Relaxed structures from a DFT study of the reaction ZrCl4 → ZrCl3* + Cl* (dissociative adsorption) on bare TiN(100)

They can include metastable forms and reference structures, such as a clean host or a free molecule. Learned potentials proposed many of the starting structures, and made any amorphous part.

A slab (Cl4N52Ti52Zr), relaxed in r2SCAN+rVV10 with the first 52 atoms held:
109
Lattice="10.77 0 0 0 10.77 0 0 0 22.5" pbc="T T F"
N 0 0 6
Ti 2.071 0.414 6
N 4.142 0.828 6
Ti 6.213 1.243 6
N 8.285 1.657 6
Ti 10.356 2.071 6
N 1.657 2.485 6
Ti 3.728 2.9 6
N 5.799 3.314 6
Ti 7.87 3.728 6
N 9.941 4.142 6
Ti 1.243 4.557 6
N 3.314 4.971 6
Ti 5.385 5.385 6
N 7.456 5.799 6
Ti 9.527 6.213 6
N 0.828 6.628 6
Ti 2.9 7.042 6
N 4.971 7.456 6
Ti 7.042 7.87 6
N 9.113 8.285 6
Ti 0.414 8.699 6
N 2.485 9.113 6
Ti 4.557 9.527 6
N 6.628 9.941 6
Ti 8.699 10.356 6
Ti 0 0 8.112
N 2.071 0.414 8.112
Ti 4.142 0.828 8.112
N 6.213 1.243 8.112
Ti 8.285 1.657 8.112
N 10.356 2.071 8.112
Ti 1.657 2.485 8.112
N 3.728 2.9 8.112
Ti 5.799 3.314 8.112
N 7.87 3.728 8.112
Ti 9.941 4.142 8.112
N 1.243 4.557 8.112
Ti 3.314 4.971 8.112
N 5.385 5.385 8.112
Ti 7.456 5.799 8.112
N 9.527 6.213 8.112
Ti 0.828 6.628 8.112
N 2.9 7.042 8.112
Ti 4.971 7.456 8.112
N 7.042 7.87 8.112
Ti 9.113 8.285 8.112
N 0.414 8.699 8.112
Ti 2.485 9.113 8.112
N 4.557 9.527 8.112
Ti 6.628 9.941 8.112
N 8.699 10.356 8.112
N 10.768 0.003 10.238
Ti 2.065 0.413 10.218
N 4.145 0.831 10.238
Ti 6.229 1.275 10.228
Ti 10.323 2.087 10.229
N 1.655 2.485 10.239
Ti 3.749 2.903 10.224
Ti 1.222 4.553 10.224
N 3.317 4.971 10.239
Ti 5.419 5.368 10.229
Ti 9.51 6.18 10.228
N 0.825 6.625 10.238
Ti 2.906 7.044 10.218
N 4.973 7.453 10.237
Ti 7.045 7.849 10.224
N 9.114 8.283 10.239
Ti 0.418 8.692 10.217
N 2.486 9.114 10.233
Ti 4.555 9.535 10.217
N 6.627 9.943 10.239
Ti 8.695 10.378 10.223
N 8.28 1.667 10.266
N 5.808 3.318 10.266
N 9.932 4.138 10.266
N 7.461 5.79 10.266
Ti 7.869 3.729 10.453
Ti 4.134 0.808 12.229
Ti 1.672 2.47 12.227
Ti 3.297 4.985 12.227
Ti 0.836 6.649 12.229
Ti 4.95 7.465 12.229
Ti 9.128 8.3 12.226
Ti 2.485 9.113 12.231
Ti 6.613 9.925 12.226
Ti 0.02 10.761 12.229
N 6.196 1.218 12.344
N 10.381 2.053 12.343
N 3.692 2.89 12.338
N 1.278 4.566 12.338
N 5.359 5.404 12.343
N 9.545 6.238 12.344
N 7.032 7.907 12.338
N 8.709 10.32 12.337
N 2.073 0.409 12.381
Ti 8.298 1.569 12.367
Ti 5.71 3.301 12.367
Ti 10.03 4.157 12.367
Ti 7.443 5.889 12.367
N 2.898 7.048 12.382
N 0.42 8.701 12.383
N 4.551 9.525 12.382
N 7.87 3.729 12.514
Zr 7.872 3.727 14.577
Cl 8.351 1.311 14.928
Cl 5.454 3.247 14.927
Cl 10.287 4.211 14.928
Cl 7.392 6.145 14.926

A slab (Cl4N52Ti52Zr), relaxed in r2SCAN+rVV10 with the first 52 atoms held:
109
Lattice="10.77 0 0 0 10.77 0 0 0 22.5" pbc="T T F"
N 0 0 6
Ti 2.071 0.414 6
N 4.142 0.828 6
Ti 6.214 1.243 6
N 8.285 1.657 6
Ti 10.356 2.071 6
N 1.657 2.485 6
Ti 3.728 2.9 6
N 5.799 3.314 6
Ti 7.87 3.728 6
N 9.942 4.142 6
Ti 1.243 4.557 6
N 3.314 4.971 6
Ti 5.385 5.385 6
N 7.456 5.799 6
Ti 9.527 6.214 6
N 0.828 6.628 6
Ti 2.9 7.042 6
N 4.971 7.456 6
Ti 7.042 7.87 6
N 9.113 8.285 6
Ti 0.414 8.699 6
N 2.485 9.113 6
Ti 4.557 9.527 6
N 6.628 9.942 6
Ti 8.699 10.356 6
Ti 0 0 8.112
N 2.071 0.414 8.112
Ti 4.142 0.828 8.112
N 6.214 1.243 8.112
Ti 8.285 1.657 8.112
N 10.356 2.071 8.112
Ti 1.657 2.485 8.112
N 3.728 2.9 8.112
Ti 5.799 3.314 8.112
N 7.87 3.728 8.112
Ti 9.942 4.142 8.112
N 1.243 4.557 8.112
Ti 3.314 4.971 8.112
N 5.385 5.385 8.112
Ti 7.456 5.799 8.112
N 9.527 6.214 8.112
Ti 0.828 6.628 8.112
N 2.9 7.042 8.112
Ti 4.971 7.456 8.112
N 7.042 7.87 8.112
Ti 9.113 8.285 8.112
N 0.414 8.699 8.112
Ti 2.485 9.113 8.112
N 4.557 9.527 8.112
Ti 6.628 9.942 8.112
N 8.699 10.356 8.112
Ti 2.068 0.422 10.217
N 4.141 0.83 10.239
Ti 6.21 1.265 10.224
N 8.281 1.661 10.237
Ti 10.348 2.069 10.218
N 1.66 2.488 10.237
Ti 3.745 2.933 10.23
Ti 7.836 3.745 10.229
N 9.939 4.141 10.238
Ti 1.266 4.559 10.223
Ti 9.506 6.209 10.223
N 0.831 6.628 10.239
Ti 2.934 7.024 10.228
Ti 7.024 7.837 10.229
N 9.11 8.282 10.237
Ti 0.422 8.701 10.217
N 2.489 9.11 10.237
Ti 4.56 9.504 10.224
N 6.629 9.939 10.239
Ti 8.702 10.349 10.217
N 0 10.769 10.232
N 5.794 3.323 10.267
N 3.325 4.974 10.267
N 7.448 5.796 10.267
N 4.975 7.446 10.266
Ti 5.385 5.385 10.456
Ti 4.129 0.811 12.225
Ti 8.306 1.651 12.229
Ti 1.65 2.464 12.229
Ti 9.959 4.129 12.226
Ti 0.812 6.644 12.226
Ti 9.121 8.303 12.228
Ti 2.465 9.12 12.229
Ti 6.644 9.959 12.226
Ti -0.001 10.767 12.23
N 6.223 1.206 12.338
N 3.71 2.875 12.342
N 7.896 3.71 12.344
N 1.207 4.547 12.337
N 9.564 6.223 12.337
N 2.875 7.06 12.343
N 7.061 7.895 12.343
N 4.548 9.563 12.338
N 2.066 0.412 12.382
N 10.358 2.066 12.381
Ti 5.812 3.223 12.368
Ti 3.224 4.96 12.368
Ti 7.547 5.811 12.368
Ti 4.959 7.547 12.368
N 0.413 8.705 12.382
N 8.705 10.357 12.382
N 5.386 5.385 12.514
Zr 5.386 5.384 14.578
Cl 5.868 2.967 14.926
Cl 2.969 4.902 14.926
Cl 7.804 5.86 14.926
Cl 4.905 7.801 14.925

A slab (Cl4N52Ti52Zr), relaxed in r2SCAN+rVV10 with the first 52 atoms held:
109
Lattice="10.77 0 0 0 10.77 0 0 0 22.5" pbc="T T F"
N 0 0 6
Ti 2.071 0.414 6
N 4.142 0.828 6
Ti 6.213 1.243 6
N 8.285 1.657 6
Ti 10.356 2.071 6
N 1.657 2.485 6
Ti 3.728 2.9 6
N 5.799 3.314 6
Ti 7.87 3.728 6
N 9.941 4.142 6
Ti 1.243 4.557 6
N 3.314 4.971 6
Ti 5.385 5.385 6
N 7.456 5.799 6
Ti 9.527 6.213 6
N 0.828 6.628 6
Ti 2.9 7.042 6
N 4.971 7.456 6
Ti 7.042 7.87 6
N 9.113 8.285 6
Ti 0.414 8.699 6
N 2.485 9.113 6
Ti 4.557 9.527 6
N 6.628 9.941 6
Ti 8.699 10.356 6
Ti 0 0 8.112
N 2.071 0.414 8.112
Ti 4.142 0.828 8.112
N 6.213 1.243 8.112
Ti 8.285 1.657 8.112
N 10.356 2.071 8.112
Ti 1.657 2.485 8.112
N 3.728 2.9 8.112
Ti 5.799 3.314 8.112
N 7.87 3.728 8.112
Ti 9.941 4.142 8.112
N 1.243 4.557 8.112
Ti 3.314 4.971 8.112
N 5.385 5.385 8.112
Ti 7.456 5.799 8.112
N 9.527 6.213 8.112
Ti 0.828 6.628 8.112
N 2.9 7.042 8.112
Ti 4.971 7.456 8.112
N 7.042 7.87 8.112
Ti 9.113 8.285 8.112
N 0.414 8.699 8.112
Ti 2.485 9.113 8.112
N 4.557 9.527 8.112
Ti 6.628 9.941 8.112
N 8.699 10.356 8.112
N 0 -0.001 10.243
Ti 2.072 0.41 10.219
N 4.141 0.83 10.236
Ti 6.206 1.271 10.217
N 8.284 1.654 10.24
Ti 10.349 2.095 10.228
N 1.659 2.488 10.241
Ti 3.745 2.901 10.217
Ti 7.864 3.736 10.219
Ti 1.224 4.57 10.238
N 3.31 4.969 10.24
Ti 5.389 5.358 10.213
Ti 2.878 7.039 10.225
N 4.971 7.454 10.237
Ti 7.069 7.866 10.217
Ti 0.398 8.671 10.24
N 2.482 9.113 10.238
Ti 4.561 9.536 10.214
N 6.628 9.947 10.236
Ti 8.701 10.338 10.229
N 5.8 3.313 10.263
N 9.936 4.147 10.262
N 7.464 5.801 10.251
N 0.824 6.624 10.26
N 9.116 8.277 10.26
Ti 9.548 6.212 10.417
Ti 0.011 0.015 12.232
Ti 4.145 0.834 12.235
Ti 8.266 1.642 12.232
Ti 1.668 2.478 12.23
Ti 3.344 4.952 12.234
Ti 7.352 5.772 12.245
Ti 4.96 7.479 12.218
Ti 2.496 9.137 12.231
Ti 6.608 9.942 12.225
N 6.21 1.229 12.344
N 3.718 2.89 12.338
N 7.861 3.721 12.316
Ti 9.943 4.053 12.344
N 5.373 5.397 12.337
N 2.951 7.056 12.324
Ti 9.08 8.368 12.34
N 2.075 0.417 12.381
N 10.363 2.039 12.353
N 1.265 4.537 12.365
Ti 0.923 6.639 12.366
N 7.018 7.869 12.353
N 0.429 8.722 12.366
N 4.556 9.533 12.381
N 8.687 10.382 12.357
Ti 5.796 3.287 12.463
N 9.523 6.211 12.483
Zr 9.768 6.244 14.539
Cl 5.822 3.37 14.807
Cl 1.331 6.731 14.947
Cl 9.754 3.85 14.977
Cl 8.792 8.434 15.004

A slab (Cl4N52Ti52Zr), relaxed in r2SCAN+rVV10 with the first 52 atoms held:
109
Lattice="10.77 0 0 0 10.77 0 0 0 22.5" pbc="T T F"
N 0 0 6
Ti 2.071 0.414 6
N 4.142 0.828 6
Ti 6.213 1.243 6
N 8.285 1.657 6
Ti 10.356 2.071 6
N 1.657 2.485 6
Ti 3.728 2.9 6
N 5.799 3.314 6
Ti 7.87 3.728 6
N 9.941 4.142 6
Ti 1.243 4.557 6
N 3.314 4.971 6
Ti 5.385 5.385 6
N 7.456 5.799 6
Ti 9.527 6.213 6
N 0.828 6.628 6
Ti 2.9 7.042 6
N 4.971 7.456 6
Ti 7.042 7.87 6
N 9.113 8.285 6
Ti 0.414 8.699 6
N 2.485 9.113 6
Ti 4.557 9.527 6
N 6.628 9.941 6
Ti 8.699 10.356 6
Ti 0 0 8.112
N 2.071 0.414 8.112
Ti 4.142 0.828 8.112
N 6.213 1.243 8.112
Ti 8.285 1.657 8.112
N 10.356 2.071 8.112
Ti 1.657 2.485 8.112
N 3.728 2.9 8.112
Ti 5.799 3.314 8.112
N 7.87 3.728 8.112
Ti 9.941 4.142 8.112
N 1.243 4.557 8.112
Ti 3.314 4.971 8.112
N 5.385 5.385 8.112
Ti 7.456 5.799 8.112
N 9.527 6.213 8.112
Ti 0.828 6.628 8.112
N 2.9 7.042 8.112
Ti 4.971 7.456 8.112
N 7.042 7.87 8.112
Ti 9.113 8.285 8.112
N 0.414 8.699 8.112
Ti 2.485 9.113 8.112
N 4.557 9.527 8.112
Ti 6.628 9.941 8.112
N 8.699 10.356 8.112
N 10.767 0.001 10.234
Ti 2.097 0.42 10.213
Ti 6.192 1.243 10.248
N 8.279 1.657 10.241
Ti 10.355 2.077 10.216
N 1.664 2.487 10.235
Ti 3.759 2.893 10.23
Ti 7.844 3.718 10.212
N 9.936 4.142 10.234
Ti 1.247 4.556 10.218
N 3.316 4.969 10.241
Ti 5.389 5.38 10.228
N 7.454 5.801 10.243
Ti 9.52 6.209 10.219
N 0.831 6.626 10.234
Ti 2.92 7.051 10.222
Ti 7.015 7.878 10.239
N 9.107 8.282 10.237
Ti 0.416 8.697 10.217
N 2.494 9.116 10.25
Ti 8.67 10.353 10.224
N 4.146 0.826 10.264
N 5.8 3.312 10.27
N 4.971 7.456 10.259
N 6.62 9.943 10.261
Ti 4.58 9.531 10.411
Ti 10.757 0.017 12.221
Ti 8.292 1.683 12.235
Ti 1.63 2.491 12.226
Ti 9.947 4.146 12.226
Ti 3.306 4.95 12.236
Ti 7.469 5.792 12.24
Ti 0.826 6.605 12.227
Ti 9.137 8.267 12.229
Ti 2.384 9.098 12.239
N 2.045 0.414 12.335
Ti 4.109 0.91 12.333
N 6.228 1.256 12.347
N 3.71 2.918 12.347
N 7.894 3.734 12.325
N 5.387 5.373 12.312
Ti 4.96 7.379 12.336
N 8.751 10.368 12.32
N 10.355 2.077 12.383
N 1.238 4.555 12.382
N 9.53 6.206 12.381
N 2.875 7.034 12.353
N 7.064 7.856 12.368
N 0.408 8.695 12.388
Ti 6.724 9.952 12.364
Ti 5.821 3.34 12.48
N 4.55 9.528 12.485
Zr 4.836 9.566 14.546
Cl 5.926 3.466 14.806
Cl 7.157 10.072 14.947
Cl 3.619 0.817 15.045
Cl 4.743 7.179 14.991

A slab (Cl4N52Ti52Zr), relaxed in r2SCAN+rVV10 with the first 52 atoms held:
109
Lattice="10.77 0 0 0 10.77 0 0 0 22.5" pbc="T T F"
N 0 0 6
Ti 2.071 0.414 6
N 4.142 0.828 6
Ti 6.213 1.243 6
N 8.285 1.657 6
Ti 10.356 2.071 6
N 1.657 2.485 6
Ti 3.728 2.9 6
N 5.799 3.314 6
Ti 7.87 3.728 6
N 9.941 4.142 6
Ti 1.243 4.557 6
N 3.314 4.971 6
Ti 5.385 5.385 6
N 7.456 5.799 6
Ti 9.527 6.213 6
N 0.828 6.628 6
Ti 2.9 7.042 6
N 4.971 7.456 6
Ti 7.042 7.87 6
N 9.113 8.285 6
Ti 0.414 8.699 6
N 2.485 9.113 6
Ti 4.557 9.527 6
N 6.628 9.941 6
Ti 8.699 10.356 6
Ti 0 0 8.112
N 2.071 0.414 8.112
Ti 4.142 0.828 8.112
N 6.213 1.243 8.112
Ti 8.285 1.657 8.112
N 10.356 2.071 8.112
Ti 1.657 2.485 8.112
N 3.728 2.9 8.112
Ti 5.799 3.314 8.112
N 7.87 3.728 8.112
Ti 9.941 4.142 8.112
N 1.243 4.557 8.112
Ti 3.314 4.971 8.112
N 5.385 5.385 8.112
Ti 7.456 5.799 8.112
N 9.527 6.213 8.112
Ti 0.828 6.628 8.112
N 2.9 7.042 8.112
Ti 4.971 7.456 8.112
N 7.042 7.87 8.112
Ti 9.113 8.285 8.112
N 0.414 8.699 8.112
Ti 2.485 9.113 8.112
N 4.557 9.527 8.112
Ti 6.628 9.941 8.112
N 8.699 10.356 8.112
N -0.001 0.002 10.235
Ti 2.074 0.412 10.217
N 4.142 0.831 10.234
Ti 6.206 1.276 10.211
N 8.281 1.662 10.24
Ti 10.346 2.099 10.221
N 1.66 2.49 10.239
Ti 3.747 2.905 10.213
Ti 1.222 4.572 10.24
N 3.314 4.969 10.246
Ti 5.406 5.359 10.233
Ti 2.886 7.036 10.231
N 4.97 7.451 10.239
Ti 7.053 7.847 10.213
N 9.117 8.275 10.249
Ti 0.418 8.671 10.218
N 2.487 9.112 10.234
Ti 4.558 9.534 10.218
N 6.626 9.945 10.234
Ti 8.696 10.353 10.218
N 5.802 3.316 10.272
Ti 7.86 3.75 10.25
N 9.934 4.147 10.261
N 7.461 5.8 10.264
N 0.826 6.623 10.259
Ti 9.535 6.191 10.412
Ti 0.015 0.011 12.223
Ti 4.146 0.833 12.234
Ti 8.265 1.633 12.235
Ti 1.672 2.471 12.226
Ti 3.337 4.952 12.24
Ti 4.952 7.477 12.225
Ti 9.095 8.385 12.239
Ti 2.493 9.138 12.229
Ti 6.607 9.941 12.221
N 6.212 1.223 12.323
N 10.369 2.018 12.321
N 3.712 2.89 12.321
N 5.36 5.389 12.35
Ti 7.362 5.808 12.335
Ti 0.916 6.657 12.338
N 7.033 7.897 12.337
N 2.074 0.416 12.382
N 7.862 3.71 12.352
Ti 9.958 4.048 12.363
N 1.266 4.541 12.372
N 2.93 7.054 12.357
N 0.415 8.72 12.353
N 4.557 9.534 12.382
N 8.693 10.36 12.388
Ti 5.795 3.285 12.477
N 9.529 6.22 12.486
Zr 9.596 5.946 14.544
Cl 5.694 3.131 14.806
Cl 10.018 3.609 14.946
Cl 7.259 6.27 15.038
Cl 0.997 6.951 15.006

A slab (Cl4N52Ti52Zr), relaxed in r2SCAN+rVV10 with the first 52 atoms held:
109
Lattice="10.77 0 0 0 10.77 0 0 0 22.5" pbc="T T F"
N 0 0 6
Ti 2.071 0.414 6
N 4.142 0.828 6
Ti 6.214 1.243 6
N 8.285 1.657 6
Ti 10.356 2.071 6
N 1.657 2.485 6
Ti 3.728 2.9 6
N 5.799 3.314 6
Ti 7.87 3.728 6
N 9.942 4.142 6
Ti 1.243 4.557 6
N 3.314 4.971 6
Ti 5.385 5.385 6
N 7.456 5.799 6
Ti 9.527 6.214 6
N 0.828 6.628 6
Ti 2.9 7.042 6
N 4.971 7.456 6
Ti 7.042 7.87 6
N 9.113 8.285 6
Ti 0.414 8.699 6
N 2.485 9.113 6
Ti 4.557 9.527 6
N 6.628 9.942 6
Ti 8.699 10.356 6
Ti 0 0 8.112
N 2.071 0.414 8.112
Ti 4.142 0.828 8.112
N 6.214 1.243 8.112
Ti 8.285 1.657 8.112
N 10.356 2.071 8.112
Ti 1.657 2.485 8.112
N 3.728 2.9 8.112
Ti 5.799 3.314 8.112
N 7.87 3.728 8.112
Ti 9.942 4.142 8.112
N 1.243 4.557 8.112
Ti 3.314 4.971 8.112
N 5.385 5.385 8.112
Ti 7.456 5.799 8.112
N 9.527 6.214 8.112
Ti 0.828 6.628 8.112
N 2.9 7.042 8.112
Ti 4.971 7.456 8.112
N 7.042 7.87 8.112
Ti 9.113 8.285 8.112
N 0.414 8.699 8.112
Ti 2.485 9.113 8.112
N 4.557 9.527 8.112
Ti 6.628 9.942 8.112
N 8.699 10.356 8.112
Ti 2.077 0.417 10.219
N 4.142 0.826 10.241
Ti 6.209 1.247 10.23
N 8.285 1.651 10.24
Ti 10.354 2.064 10.218
N 1.662 2.485 10.234
Ti 3.751 2.907 10.215
Ti 7.846 3.722 10.208
N 9.938 4.141 10.235
Ti 1.248 4.552 10.216
N 3.315 4.971 10.237
Ti 5.389 5.385 10.219
Ti 9.514 6.226 10.22
N 0.831 6.627 10.236
Ti 2.92 7.048 10.23
Ti 0.394 8.697 10.227
N 2.488 9.116 10.241
Ti 4.586 9.52 10.232
Ti 8.681 10.331 10.241
N 10.766 10.768 10.241
N 5.798 3.314 10.261
N 7.452 5.806 10.254
N 4.976 7.457 10.263
N 9.106 8.281 10.262
N 6.63 9.941 10.26
Ti 7.034 7.887 10.418
Ti 0.001 0.017 12.234
Ti 4.125 0.841 12.235
Ti 8.294 1.682 12.235
Ti 1.651 2.482 12.228
Ti 9.967 4.139 12.222
Ti 3.312 4.947 12.232
Ti 7.464 5.696 12.245
Ti 0.846 6.611 12.226
Ti 2.47 9.127 12.23
N 6.204 1.279 12.301
N 3.712 2.895 12.346
N 7.892 3.724 12.333
N 5.38 5.377 12.31
Ti 4.885 7.435 12.345
Ti 9.205 8.274 12.341
N 2.067 0.42 12.381
N 10.36 2.073 12.381
N 1.245 4.548 12.379
N 9.538 6.186 12.351
N 2.868 7.032 12.352
N 0.441 8.704 12.359
N 4.53 9.538 12.36
Ti 6.619 10.019 12.361
N 8.717 10.374 12.365
Ti 5.781 3.294 12.462
N 7.042 7.861 12.481
Zr 6.984 8.07 14.546
Cl 5.849 3.373 14.805
Cl 6.543 10.408 14.925
Cl 4.768 7.16 14.979
Cl 9.38 8.011 15.014
